Relaxed structures from a DFT study of Sc in place of Ti at the 180° domain wall on (100) in tetragonal PbTiO3

They can include metastable forms and reference structures, such as a clean host or a free molecule. Learned potentials proposed many of the starting structures, and made any amorphous part.

The defect with the wall at one place (O108Pb36ScTi35, charge -1), relaxed in r2SCAN+rVV10:
180
Lattice="8.2658 0 0 0 7.8106 0 0.0004 0.0001 35.1343" pbc="T T T"
Pb 4.101 0.196 0.002
Pb 8.234 0.196 0.001
O 2.019 1.865 0.013
O 6.152 1.865 0.012
Pb 4.101 4.101 0.003
Pb 8.235 4.1 0.003
O 2.02 5.769 0.013
O 6.151 5.77 0.012
O 0.06 1.919 1.929
O 4.193 1.919 1.929
O 0.06 5.824 1.928
O 4.193 5.823 1.929
Ti 1.873 2.007 1.95
Ti 6.006 2.007 1.95
O 2.13 3.877 1.972
O 6.263 3.877 1.97
Ti 1.873 5.912 1.951
Ti 6.006 5.912 1.951
O 2.13 7.782 1.973
O 6.263 7.783 1.972
Pb 3.754 0.03 3.908
Pb 7.887 0.03 3.908
O 2.176 1.922 3.907
O 6.309 1.923 3.906
Pb 3.755 3.935 3.908
Pb 7.888 3.935 3.908
O 2.175 5.827 3.906
O 6.308 5.826 3.906
O 0.079 1.931 5.85
O 2.173 3.888 5.849
O 6.307 3.888 5.85
O 0.078 5.836 5.85
O 4.212 5.836 5.85
O 2.173 7.793 5.849
O 6.307 7.793 5.848
O 4.212 1.931 5.851
Ti 1.851 1.956 5.856
Ti 5.985 1.955 5.857
Ti 1.851 5.861 5.856
Ti 5.985 5.86 5.857
Pb 3.752 0.03 7.814
Pb 7.885 0.03 7.815
O 2.173 1.921 7.795
O 6.306 1.921 7.795
Pb 3.752 3.935 7.813
Pb 7.885 3.935 7.815
O 2.172 5.827 7.794
O 6.305 5.828 7.795
O 2.123 3.877 9.725
O 6.254 3.876 9.725
O 2.123 7.783 9.726
O 6.255 7.782 9.727
O 0.055 1.918 9.771
O 4.189 1.916 9.771
Ti 1.867 2.004 9.762
Ti 6.002 2.005 9.764
O 0.053 5.822 9.768
O 4.189 5.823 9.771
Ti 1.865 5.909 9.76
Ti 6.002 5.911 9.762
Pb 4.111 0.193 11.719
Pb 8.254 0.193 11.73
O 2.009 1.868 11.691
O 6.138 1.868 11.695
Pb 4.111 4.098 11.718
Pb 8.255 4.097 11.73
O 2.005 5.773 11.688
O 6.137 5.772 11.693
O 3.988 1.925 13.607
O 8.116 1.925 13.6
Ti 6.303 2.01 13.648
O 1.91 3.883 13.632
O 6.042 3.882 13.647
O 3.987 5.83 13.597
O 8.114 5.831 13.597
Ti 2.176 5.915 13.645
Ti 6.303 5.916 13.643
O 1.91 7.79 13.634
O 6.042 7.788 13.646
Ti 2.177 2.009 13.651
Pb 0.303 0.034 15.624
Pb 4.434 0.034 15.628
O 1.883 1.93 15.581
O 6.015 1.929 15.595
Pb 0.303 3.931 15.624
Pb 4.433 3.933 15.628
O 1.881 5.833 15.568
O 6.007 5.834 15.586
O 3.992 1.939 17.531
O 8.111 1.939 17.537
O 1.894 3.888 17.507
O 6.023 3.894 17.54
O 3.997 5.844 17.537
O 8.115 5.845 17.49
Ti 2.217 5.858 17.542
Ti 6.348 5.858 17.544
O 1.894 7.806 17.505
O 6.022 7.799 17.541
Ti 2.222 1.953 17.563
Ti 6.339 1.954 17.568
O 1.874 5.845 19.41
O 1.914 1.94 19.486
O 6.037 1.939 19.508
Pb 0.319 3.905 19.531
O 6.075 5.845 19.489
Pb 0.32 7.806 19.531
Pb 4.456 3.938 19.556
Pb 4.458 7.779 19.553
O 1.859 0.07 21.471
Ti 2.239 1.943 21.474
O 4.022 1.941 21.472
Ti 6.357 1.946 21.473
O 8.121 1.941 21.471
O 1.859 3.814 21.47
O 6.068 3.883 21.472
Sc 2.198 5.849 21.473
O 4.178 5.841 21.469
O 8.12 5.845 21.471
Ti 6.314 5.852 21.473
O 6.065 7.809 21.471
O 6.039 1.938 23.436
Pb 0.323 3.902 23.42
Pb 4.459 3.932 23.396
Pb 0.324 7.801 23.421
Pb 4.46 7.776 23.399
O 1.917 1.941 23.456
O 1.878 5.845 23.534
O 6.077 5.847 23.454
Ti 2.229 1.945 25.383
O 3.997 1.94 25.408
Ti 6.346 1.945 25.377
O 8.117 1.94 25.401
O 1.901 3.887 25.437
O 6.029 3.894 25.402
Ti 2.224 5.85 25.403
O 4.003 5.845 25.404
Ti 6.354 5.85 25.4
O 8.121 5.846 25.448
O 1.901 7.806 25.437
O 6.028 7.799 25.403
Pb 4.442 -0.001 27.323
Pb 0.312 3.898 27.329
Pb 4.442 3.899 27.323
Pb 0.312 7.81 27.329
O 1.89 1.939 27.364
O 6.023 1.94 27.351
O 1.888 5.843 27.377
O 6.015 5.843 27.359
O 3.98 1.937 29.311
O 8.109 1.937 29.316
Ti 2.208 1.951 29.292
Ti 6.338 1.951 29.292
O 1.885 3.891 29.32
O 6.015 3.891 29.309
O 3.98 5.843 29.32
O 8.107 5.843 29.318
Ti 2.208 5.856 29.298
Ti 6.337 5.857 29.297
O 1.885 7.798 29.317
O 6.015 7.798 29.307
Pb 0.298 0.03 31.233
Pb 4.43 0.03 31.233
Pb 0.299 3.933 31.233
Pb 4.431 3.934 31.233
O 1.879 1.925 31.256
O 6.011 1.926 31.251
O 1.875 5.833 31.258
O 6.011 5.833 31.253
O 3.989 1.921 33.234
O 8.12 1.922 33.235
Ti 2.176 2.009 33.2
Ti 6.308 2.008 33.2
O 1.916 3.88 33.192
O 6.048 3.88 33.19
O 3.988 5.828 33.233
O 8.12 5.828 33.236
Ti 2.176 5.915 33.201
Ti 6.308 5.914 33.202
O 1.915 7.786 33.196
O 6.048 7.786 33.192

The defect with the wall at one place (O108Pb36ScTi35, charge -1), relaxed in r2SCAN+rVV10:
180
Lattice="8.2658 0 0 0 7.8106 0 0.0004 0.0001 35.1343" pbc="T T T"
Pb 4.087 0.194 0.018
Pb 8.227 0.195 0.011
Pb 4.087 4.098 0.018
Pb 8.227 4.099 0.011
O 0.086 1.925 1.895
O 4.223 1.926 1.888
Ti 1.897 2.01 1.94
Ti 6.035 2.011 1.938
O 2.163 3.883 1.92
O 6.298 3.882 1.935
O 0.087 5.831 1.885
O 4.225 5.831 1.886
Ti 1.899 5.916 1.934
Ti 6.036 5.917 1.933
O 2.164 7.79 1.924
O 6.297 7.789 1.935
Pb 3.771 0.035 3.915
Pb 7.906 0.034 3.919
O 2.191 1.931 3.87
O 6.324 1.929 3.884
Pb 3.771 3.931 3.914
Pb 7.906 3.934 3.92
O 2.193 5.833 3.857
O 6.332 5.835 3.875
O 0.081 1.939 5.82
O 4.228 1.939 5.826
O 2.179 3.888 5.795
O 6.316 3.895 5.829
O 0.077 5.844 5.824
O 4.224 5.846 5.779
Ti 1.857 5.859 5.831
Ti 5.991 5.858 5.834
O 2.179 7.807 5.794
O 6.318 7.8 5.83
Ti 1.851 1.953 5.853
Ti 6 1.954 5.858
O 2.199 5.846 7.699
O 2.159 1.94 7.776
O 6.303 1.938 7.797
Pb 3.754 3.905 7.822
Pb 7.884 3.939 7.847
O 6.264 5.846 7.777
Pb 3.753 7.806 7.822
Pb 7.881 7.779 7.843
O 2.214 0.07 9.76
O 0.051 1.942 9.76
Ti 1.834 1.944 9.763
O 4.218 1.941 9.76
Ti 5.982 1.946 9.763
O 2.215 3.815 9.759
O 6.271 3.883 9.76
Sc 1.875 5.849 9.762
O 4.219 5.847 9.759
O 8.161 5.84 9.758
Ti 6.025 5.852 9.763
O 6.274 7.81 9.76
O 2.156 1.942 11.745
O 6.301 1.939 11.724
Pb 3.75 3.901 11.71
Pb 7.88 3.933 11.687
O 6.262 5.845 11.743
Pb 3.749 7.802 11.711
Pb 7.879 7.776 11.691
O 2.195 5.846 11.823
O 0.075 1.94 13.697
Ti 1.844 1.945 13.673
O 4.222 1.941 13.69
Ti 5.993 1.946 13.667
O 2.172 3.888 13.726
O 6.31 3.894 13.691
O 0.07 5.846 13.692
Ti 1.849 5.85 13.693
O 4.218 5.847 13.736
Ti 5.985 5.85 13.69
O 2.172 7.806 13.726
O 6.311 7.799 13.69
O 6.316 1.938 15.64
Pb 3.76 3.897 15.619
Pb 7.897 3.899 15.613
O 6.324 5.845 15.648
Pb 3.76 7.809 15.619
Pb 7.897 7.809 15.613
O 2.183 1.94 15.653
O 2.185 5.844 15.666
O 0.092 1.938 17.6
O 4.23 1.938 17.605
Ti 1.865 1.951 17.582
Ti 6 1.951 17.581
O 2.187 3.892 17.608
O 6.323 3.892 17.596
O 0.093 5.843 17.608
O 4.231 5.843 17.607
Ti 1.865 5.856 17.588
Ti 6.002 5.856 17.587
O 2.187 7.799 17.607
O 6.323 7.799 17.598
Pb 3.774 0.029 19.523
Pb 7.907 0.029 19.523
O 2.194 1.926 19.545
O 6.327 1.928 19.54
Pb 3.773 3.933 19.524
Pb 7.907 3.934 19.523
O 2.197 5.833 19.547
O 6.328 5.832 19.542
O 0.083 1.922 21.523
O 4.218 1.923 21.523
Ti 1.896 2.008 21.489
Ti 6.03 2.009 21.49
O 2.156 3.88 21.482
O 6.29 3.881 21.48
O 0.084 5.828 21.523
O 4.218 5.827 21.526
Ti 1.896 5.915 21.491
Ti 6.03 5.914 21.492
O 2.156 7.786 21.484
O 6.289 7.786 21.479
Pb 4.106 0.197 23.427
Pb 8.239 0.197 23.428
O 2.051 1.867 23.436
O 6.185 1.864 23.435
Pb 4.101 4.101 23.425
Pb 8.239 4.102 23.427
O 2.052 5.769 23.437
O 6.186 5.772 23.435
O 4.012 1.919 25.352
O 8.144 1.919 25.352
Ti 2.199 2.007 25.374
Ti 6.331 2.008 25.374
O 1.942 3.878 25.397
O 6.075 3.878 25.395
O 4.012 5.824 25.352
O 8.144 5.824 25.352
Ti 2.199 5.913 25.375
Ti 6.331 5.912 25.375
O 1.941 7.783 25.394
O 6.074 7.783 25.395
Pb 0.317 0.033 27.333
Pb 4.451 0.033 27.332
O 1.897 1.921 27.33
O 6.03 1.922 27.329
Pb 0.318 3.937 27.332
Pb 4.45 3.938 27.332
O 1.897 5.828 27.33
O 6.029 5.827 27.329
O 3.994 1.931 29.273
O 8.126 1.931 29.274
Ti 2.221 1.957 29.28
Ti 6.354 1.957 29.281
O 1.899 3.888 29.271
O 6.032 3.888 29.272
O 3.994 5.836 29.273
O 8.127 5.836 29.273
Ti 2.221 5.862 29.28
Ti 6.354 5.862 29.28
O 1.899 7.793 29.273
O 6.032 7.793 29.272
Pb 0.32 0.033 31.239
Pb 4.454 0.033 31.24
O 1.901 1.922 31.218
O 6.034 1.921 31.219
Pb 0.32 3.938 31.239
Pb 4.454 3.938 31.24
O 1.9 5.826 31.217
O 6.035 5.827 31.218
O 1.951 3.877 33.149
O 6.085 3.877 33.149
O 1.951 7.783 33.147
O 6.085 7.783 33.15
O 4.019 1.917 33.194
O 8.151 1.917 33.193
Ti 2.206 2.005 33.186
Ti 6.338 2.005 33.188
O 4.02 5.823 33.19
O 8.151 5.822 33.193
Ti 2.208 5.91 33.184
Ti 6.338 5.911 33.186
O 2.064 1.866 35.114
O 6.203 1.868 35.118
O 2.07 5.774 35.111
O 6.202 5.773 35.116

The defect with the wall at one place (O108Pb36ScTi35, charge -1), relaxed in r2SCAN+rVV10:
180
Lattice="8.2658 0 0 0 7.8106 0 0.0004 0.0001 35.1343" pbc="T T T"
Pb 4.086 0.193 0.025
Pb 8.218 0.194 0.024
O 2.057 1.866 -0.003
O 6.189 1.866 -0.003
Pb 4.083 4.098 0.025
Pb 8.22 4.099 0.023
O 2.057 5.771 -0.003
O 6.19 5.771 -0.003
O 0.082 1.922 1.906
O 4.215 1.922 1.906
Ti 6.027 2.01 1.95
O 2.157 3.88 1.945
O 6.289 3.88 1.946
O 0.082 5.827 1.906
O 4.215 5.827 1.905
Ti 1.894 5.915 1.949
Ti 6.027 5.915 1.95
O 2.156 7.786 1.946
O 6.289 7.785 1.945
Ti 1.894 2.009 1.95
Pb 3.769 0.033 3.925
Pb 7.901 0.033 3.925
O 2.189 1.925 3.887
O 6.322 1.923 3.888
Pb 3.769 3.937 3.925
Pb 7.902 3.938 3.925
O 2.19 5.828 3.886
O 6.322 5.83 3.887
O 0.085 1.932 5.832
O 4.219 1.932 5.829
O 2.179 3.888 5.824
O 6.313 3.889 5.825
O 0.085 5.838 5.827
O 4.219 5.838 5.831
O 2.18 7.794 5.822
O 6.313 7.794 5.826
Ti 1.858 1.957 5.859
Ti 5.992 1.957 5.859
Ti 1.858 5.863 5.855
Ti 5.993 5.862 5.857
Pb 3.758 0.031 7.832
Pb 7.888 0.033 7.836
O 2.173 1.92 7.776
O 6.302 1.923 7.781
Pb 3.756 3.936 7.832
Pb 7.888 3.934 7.834
O 2.17 5.829 7.774
O 6.306 5.827 7.778
O 0.048 1.917 9.745
O 2.112 3.877 9.696
O 6.245 3.877 9.707
O 0.046 5.825 9.749
O 4.182 5.819 9.736
O 2.114 7.784 9.703
O 6.241 7.783 9.705
O 4.183 1.918 9.754
Ti 1.862 1.998 9.764
Ti 5.998 2.002 9.769
Ti 1.858 5.906 9.755
Ti 5.996 5.905 9.762
Pb 4.144 0.184 11.745
O 1.985 1.883 11.678
O 6.119 1.871 11.691
Pb 4.123 4.094 11.739
O 2.002 5.769 11.664
O 6.098 5.784 11.682
Pb 0.016 0.188 11.76
Pb 0.03 4.074 11.755
O 8.112 5.844 13.546
O 3.988 1.931 13.592
O 8.104 1.926 13.599
O 1.896 3.881 13.602
O 6.043 3.888 13.638
O 3.987 5.829 13.603
Ti 2.169 5.922 13.639
Ti 6.303 5.917 13.636
O 1.905 7.801 13.6
O 6.025 7.791 13.639
Ti 2.181 2.012 13.661
Ti 6.291 2.019 13.661
O 1.853 5.834 15.505
O 1.896 1.934 15.579
O 6.021 1.925 15.6
Pb 0.29 3.944 15.648
O 6.063 5.837 15.578
Pb 0.295 0.039 15.65
Pb 4.444 0.013 15.659
Pb 4.427 3.996 15.677
O 4.161 5.822 17.539
O 6.043 -0.001 17.56
O 1.843 0.076 17.56
O 4.007 1.946 17.558
O 8.104 1.938 17.555
Ti 2.223 1.952 17.575
Ti 6.338 1.96 17.57
O 1.838 3.82 17.556
O 6.058 3.884 17.561
O 8.105 5.848 17.553
Sc 2.18 5.859 17.571
Ti 6.298 5.868 17.575
Pb 0.315 0 19.534
O 1.905 1.946 19.546
O 6.023 1.938 19.526
Pb 0.313 3.909 19.53
Pb 4.448 3.94 19.506
O 6.061 5.849 19.542
Pb 4.453 7.793 19.52
O 1.865 5.847 19.627
Ti 2.221 1.948 21.485
O 3.99 1.942 21.493
Ti 6.34 1.949 21.48
O 8.109 1.944 21.488
O 1.893 3.89 21.525
O 6.021 3.897 21.486
O 3.996 5.848 21.492
Ti 2.217 5.852 21.501
Ti 6.345 5.852 21.501
O 8.111 5.85 21.534
O 1.893 7.809 21.522
O 6.018 7.802 21.486
O 6.02 1.942 23.438
Pb 0.31 3.896 23.438
Pb 4.438 3.896 23.434
O 6.012 5.848 23.448
Pb 0.31 7.805 23.438
Pb 4.438 7.806 23.435
O 1.888 1.943 23.453
O 1.884 5.849 23.466
Ti 2.211 1.944 25.391
O 3.982 1.942 25.393
Ti 6.341 1.944 25.391
O 8.111 1.942 25.398
O 1.888 3.894 25.404
O 6.018 3.894 25.393
Ti 2.211 5.849 25.396
O 3.982 5.847 25.401
Ti 6.34 5.849 25.396
O 8.109 5.847 25.401
O 1.888 7.801 25.405
O 6.018 7.801 25.393
O 1.884 1.939 27.346
O 6.016 1.94 27.341
Pb 0.307 3.898 27.343
Pb 4.438 3.899 27.343
O 1.881 5.845 27.348
O 6.016 5.844 27.343
Pb 0.307 7.805 27.343
Pb 4.439 7.805 27.343
Ti 2.211 1.95 29.295
O 3.983 1.937 29.295
Ti 6.343 1.95 29.296
O 8.114 1.937 29.295
O 1.889 3.891 29.29
O 6.021 3.891 29.287
O 3.982 5.842 29.295
O 8.114 5.842 29.297
Ti 2.211 5.855 29.296
Ti 6.343 5.855 29.297
O 1.889 7.797 29.291
O 6.021 7.797 29.287
O 1.89 1.925 31.236
O 6.023 1.924 31.235
O 1.89 5.83 31.237
O 6.022 5.83 31.235
Pb 0.31 0.028 31.25
Pb 4.442 0.028 31.251
Pb 0.31 3.933 31.25
Pb 4.442 3.933 31.25
O 4.009 1.918 33.21
O 8.141 1.919 33.211
Ti 2.196 2.005 33.2
Ti 6.328 2.005 33.2
O 1.941 3.878 33.168
O 6.074 3.878 33.166
O 4.009 5.824 33.211
O 8.141 5.823 33.211
Ti 2.196 5.911 33.199
Ti 6.328 5.91 33.201
O 1.941 7.783 33.167
O 6.074 7.783 33.166

The defect with the wall at one place (O108Pb36ScTi35, charge -1), relaxed in r2SCAN+rVV10:
180
Lattice="8.2658 0 0 0 7.8106 0 0.0004 0.0001 35.1343" pbc="T T T"
Pb 4.096 0.197 0.014
Pb 8.231 0.198 0.013
O 2.053 1.867 0
O 6.185 1.867 0
Pb 4.097 4.103 0.014
Pb 8.231 4.103 0.013
O 2.052 5.772 0
O 6.186 5.772 0
O 0.087 1.923 1.911
O 4.22 1.922 1.911
Ti 1.899 2.009 1.947
Ti 6.032 2.009 1.946
O 0.087 5.828 1.911
O 4.22 5.829 1.91
Ti 1.899 5.914 1.946
Ti 6.032 5.915 1.946
O 2.161 3.881 1.953
O 6.293 3.881 1.952
O 2.16 7.786 1.951
O 6.294 7.786 1.953
Pb 3.782 0.029 3.914
Pb 7.915 0.03 3.914
O 2.202 1.925 3.89
O 6.336 1.926 3.891
Pb 3.782 3.934 3.914
Pb 7.915 3.934 3.914
O 2.203 5.832 3.89
O 6.336 5.831 3.89
O 0.106 1.935 5.83
O 4.24 1.935 5.828
O 2.2 3.89 5.827
O 6.334 3.89 5.832
O 0.107 5.84 5.828
O 4.241 5.84 5.828
O 2.2 7.796 5.832
O 6.333 7.796 5.831
Ti 1.878 1.951 5.853
Ti 6.011 1.95 5.853
Ti 1.878 5.855 5.851
Ti 6.012 5.856 5.852
O 2.202 1.938 7.78
O 6.333 1.934 7.784
Pb 3.78 3.902 7.819
Pb 7.913 3.901 7.819
O 2.203 5.835 7.778
O 6.337 5.839 7.782
Pb 3.78 7.808 7.817
Pb 7.913 7.809 7.819
O 0.1 1.934 9.731
O 4.234 1.933 9.732
O 2.195 3.887 9.722
O 6.328 3.887 9.722
O 0.1 5.838 9.729
O 4.238 5.838 9.723
O 2.193 7.794 9.709
O 6.329 7.794 9.722
Ti 1.872 1.948 9.758
Ti 6.006 1.948 9.759
Ti 1.872 5.854 9.751
Ti 6.008 5.853 9.755
Pb 3.773 0.026 11.72
Pb 7.905 0.032 11.726
O 2.185 1.912 11.674
O 6.324 1.921 11.682
Pb 3.774 3.931 11.725
Pb 7.902 3.924 11.729
O 2.202 5.837 11.661
O 6.324 5.827 11.676
O 2.141 3.874 13.563
O 6.277 3.87 13.608
O 0.056 5.827 13.642
Ti 1.861 5.896 13.646
O 2.162 7.789 13.605
O 6.279 7.783 13.612
O 0.069 1.912 13.662
O 4.212 1.897 13.656
Ti 1.869 2.003 13.665
Ti 6.021 2.001 13.68
O 4.226 5.827 13.652
Ti 6.038 5.91 13.662
O 2.089 5.762 15.506
Pb 4.013 0.186 15.555
O 2.065 1.879 15.583
O 6.166 1.861 15.601
Pb 4.07 4.163 15.63
O 6.193 5.767 15.584
Pb 8.216 0.197 15.698
Pb 8.187 4.114 15.703
O 8.096 1.919 17.53
O 4.159 5.777 17.509
O 8.101 5.817 17.51
O 1.859 0.085 17.582
O 4.022 1.924 17.552
Ti 2.205 1.977 17.568
Ti 6.278 2.014 17.559
O 1.866 3.82 17.584
O 6.098 3.866 17.589
Sc 2.104 5.886 17.573
Ti 6.207 5.938 17.557
O 6.078 7.792 17.589
Pb 0.295 0.044 19.521
Pb 4.428 0.042 19.538
O 6.004 1.922 19.539
Pb 0.285 3.938 19.514
Pb 4.428 3.975 19.5
O 6.039 5.836 19.547
O 1.889 1.943 19.558
O 1.851 5.842 19.633
O 1.876 0.001 21.529
O 3.973 1.936 21.492
O 8.096 1.944 21.491
Ti 2.2 1.961 21.482
Ti 6.324 1.963 21.48
O 1.877 3.893 21.537
O 6.006 3.896 21.498
O 3.978 5.848 21.498
Ti 2.198 5.863 21.5
Ti 6.328 5.863 21.49
O 8.094 5.851 21.535
O 5.997 7.803 21.496
Pb 0.295 0.003 23.433
Pb 4.423 0.002 23.433
O 6.005 1.941 23.445
Pb 0.294 3.907 23.434
Pb 4.424 3.909 23.43
O 1.872 1.943 23.46
O 5.997 5.848 23.453
O 1.867 5.851 23.473
Ti 2.198 1.948 25.388
O 3.969 1.944 25.401
Ti 6.328 1.948 25.389
O 8.098 1.944 25.406
O 1.875 3.897 25.412
O 6.005 3.896 25.401
O 3.968 5.848 25.406
O 8.096 5.849 25.408
Ti 2.197 5.854 25.395
Ti 6.327 5.854 25.392
O 1.875 7.804 25.413
O 6.005 7.803 25.402
Pb 0.295 0 27.338
O 6.006 1.941 27.347
Pb 0.296 3.903 27.338
Pb 4.427 3.904 27.337
O 6.005 5.846 27.349
Pb 4.427 7.81 27.338
O 1.873 1.942 27.352
O 1.871 5.846 27.354
O 3.974 1.939 29.3
O 8.106 1.939 29.301
Ti 2.203 1.953 29.292
Ti 6.335 1.953 29.293
O 1.88 3.894 29.298
O 6.012 3.894 29.294
O 3.974 5.845 29.301
O 8.105 5.845 29.303
Ti 2.202 5.858 29.294
Ti 6.335 5.858 29.294
O 1.88 7.8 29.297
O 6.012 7.799 29.294
Pb 0.303 0.032 31.243
Pb 4.436 0.032 31.243
O 1.884 1.927 31.241
O 6.017 1.927 31.239
Pb 0.303 3.936 31.243
Pb 4.436 3.937 31.243
O 1.884 5.833 31.241
O 6.016 5.833 31.24
O 4.005 1.922 33.215
O 8.137 1.921 33.216
Ti 2.192 2.009 33.196
Ti 6.324 2.009 33.197
O 1.935 3.881 33.173
O 6.069 3.88 33.172
O 4.005 5.826 33.216
O 8.138 5.827 33.216
Ti 2.192 5.914 33.197
Ti 6.324 5.915 33.197
O 1.936 7.786 33.174
O 6.068 7.786 33.172

The defect with the wall at one place (O108Pb36ScTi35, charge -1), relaxed in r2SCAN+rVV10:
180
Lattice="8.2658 0 0 0 7.8106 0 0.0004 0.0001 35.1343" pbc="T T T"
Pb 4.107 0.198 -0.002
O 2.03 1.867 0.003
O 6.164 1.866 0.003
Pb 4.107 4.104 -0.002
O 2.031 5.771 0.003
O 6.164 5.772 0.003
O 0.075 1.923 1.919
O 4.209 1.922 1.919
Ti 1.888 2.01 1.943
Ti 6.022 2.01 1.942
O 0.075 5.827 1.919
O 4.209 5.828 1.919
Ti 1.888 5.915 1.942
Ti 6.022 5.915 1.942
O 2.146 3.881 1.962
O 6.278 3.881 1.962
O 2.145 7.786 1.961
O 6.279 7.786 1.963
Pb 3.775 0.032 3.9
Pb 7.908 0.031 3.9
O 2.195 1.927 3.895
O 6.328 1.928 3.897
Pb 3.775 3.936 3.9
Pb 7.908 3.936 3.9
O 2.195 5.834 3.895
O 6.329 5.833 3.896
O 0.103 1.94 5.836
O 4.237 1.94 5.835
Ti 1.875 1.953 5.848
Ti 6.008 1.953 5.847
O 2.197 3.894 5.837
O 6.33 3.894 5.841
O 0.104 5.845 5.835
O 4.238 5.845 5.833
Ti 1.875 5.858 5.846
Ti 6.008 5.858 5.846
O 2.197 7.8 5.838
O 6.331 7.8 5.841
Pb 3.78 0 7.805
O 2.203 1.943 7.785
O 6.336 1.942 7.789
Pb 3.781 3.902 7.804
Pb 7.915 3.903 7.806
O 2.205 5.847 7.782
O 6.337 5.847 7.788
Pb 7.914 7.809 7.805
O 0.105 1.944 9.735
O 4.242 1.944 9.73
O 2.199 3.897 9.724
O 6.335 3.896 9.734
O 0.106 5.848 9.729
O 4.244 5.85 9.728
Ti 1.877 5.854 9.745
Ti 6.013 5.854 9.748
O 2.199 7.804 9.722
O 6.335 7.803 9.733
Ti 1.877 1.948 9.752
Ti 6.012 1.948 9.751
Pb 3.779 0.003 11.71
Pb 7.916 0.002 11.71
O 2.201 1.943 11.677
O 6.334 1.942 11.691
Pb 3.779 3.906 11.709
Pb 7.916 3.908 11.713
O 6.341 5.848 11.684
O 2.206 5.852 11.664
O 2.196 0.001 13.607
O 0.099 1.937 13.644
O 4.242 1.944 13.645
O 2.195 3.893 13.599
O 6.331 3.896 13.637
O 0.094 5.847 13.639
Ti 1.875 5.862 13.64
O 4.244 5.851 13.602
Ti 6.01 5.863 13.65
O 6.341 7.803 13.639
Ti 1.872 1.961 13.658
Ti 6.014 1.963 13.661
O 2.219 5.84 15.505
Pb 3.777 0.045 15.623
Pb 7.909 0.042 15.604
O 2.182 1.944 15.579
O 6.332 1.921 15.598
Pb 3.787 3.937 15.63
Pb 7.91 3.976 15.645
O 6.298 5.837 15.59
O 6.234 3.865 17.546
O 6.261 7.792 17.548
O 2.207 0.085 17.552
O 0.048 1.927 17.584
O 4.24 1.915 17.605
Ti 1.865 1.976 17.573
Ti 6.058 2.013 17.582
O 2.206 3.82 17.553
O 4.236 5.819 17.626
O 8.178 5.773 17.626
Sc 1.967 5.885 17.566
Ti 6.13 5.938 17.584
Pb 4.127 0.198 19.447
Pb 4.156 4.116 19.44
O 6.166 1.862 19.537
Pb 0.006 4.163 19.513
Pb 0.063 0.185 19.591
O 2.003 1.878 19.555
O 1.978 5.763 19.633
O 6.142 5.766 19.554
O 4.002 1.912 21.475
O 8.124 1.898 21.48
Ti 2.202 2.004 21.475
Ti 6.315 2.002 21.461
O 6.058 3.871 21.529
O 4.015 5.828 21.494
O 8.11 5.827 21.485
Ti 2.211 5.896 21.494
Ti 6.298 5.911 21.48
O 1.907 7.789 21.532
O 6.058 7.783 21.523
O 1.929 3.875 21.573
Pb 0.3 0.026 23.422
Pb 4.434 0.032 23.418
Pb 0.299 3.932 23.418
Pb 4.436 3.924 23.415
O 1.887 1.912 23.463
O 6.013 1.92 23.455
O 1.87 5.837 23.476
O 6.014 5.828 23.46
Ti 2.201 1.948 25.382
O 3.974 1.933 25.405
Ti 6.333 1.948 25.381
O 8.105 1.934 25.404
O 1.878 3.887 25.413
O 6.011 3.887 25.413
O 3.973 5.838 25.407
O 8.101 5.838 25.413
Ti 2.201 5.854 25.389
Ti 6.331 5.853 25.386
O 1.88 7.794 25.427
O 6.01 7.794 25.413
Pb 0.295 3.902 27.325
Pb 4.428 3.901 27.325
Pb 0.296 7.808 27.326
Pb 4.428 7.809 27.325
O 1.873 1.937 27.356
O 6.007 1.934 27.353
O 1.872 5.835 27.358
O 6.004 5.839 27.355
O 3.97 1.935 29.306
Ti 6.331 1.95 29.287
O 8.102 1.935 29.308
Ti 2.199 1.95 29.287
O 1.876 3.89 29.308
O 6.009 3.89 29.303
O 3.97 5.84 29.308
O 8.102 5.84 29.308
Ti 2.198 5.855 29.289
Ti 6.331 5.855 29.288
O 1.876 7.795 29.303
O 6.009 7.795 29.304
Pb 0.296 0.029 31.229
Pb 4.429 0.029 31.23
O 1.876 1.924 31.247
O 6.009 1.925 31.246
Pb 0.296 3.934 31.23
Pb 4.429 3.934 31.229
O 1.875 5.832 31.247
O 6.009 5.83 31.246
O 3.993 1.922 33.224
O 8.126 1.922 33.224
Ti 2.181 2.009 33.193
Ti 6.313 2.009 33.193
O 1.92 3.881 33.182
O 6.054 3.88 33.183
O 3.993 5.827 33.224
O 8.126 5.828 33.225
Ti 2.181 5.914 33.193
Ti 6.313 5.914 33.193
O 1.921 7.786 33.184
O 6.053 7.786 33.182
Pb 8.242 0.199 35.13
Pb 8.242 4.104 35.13
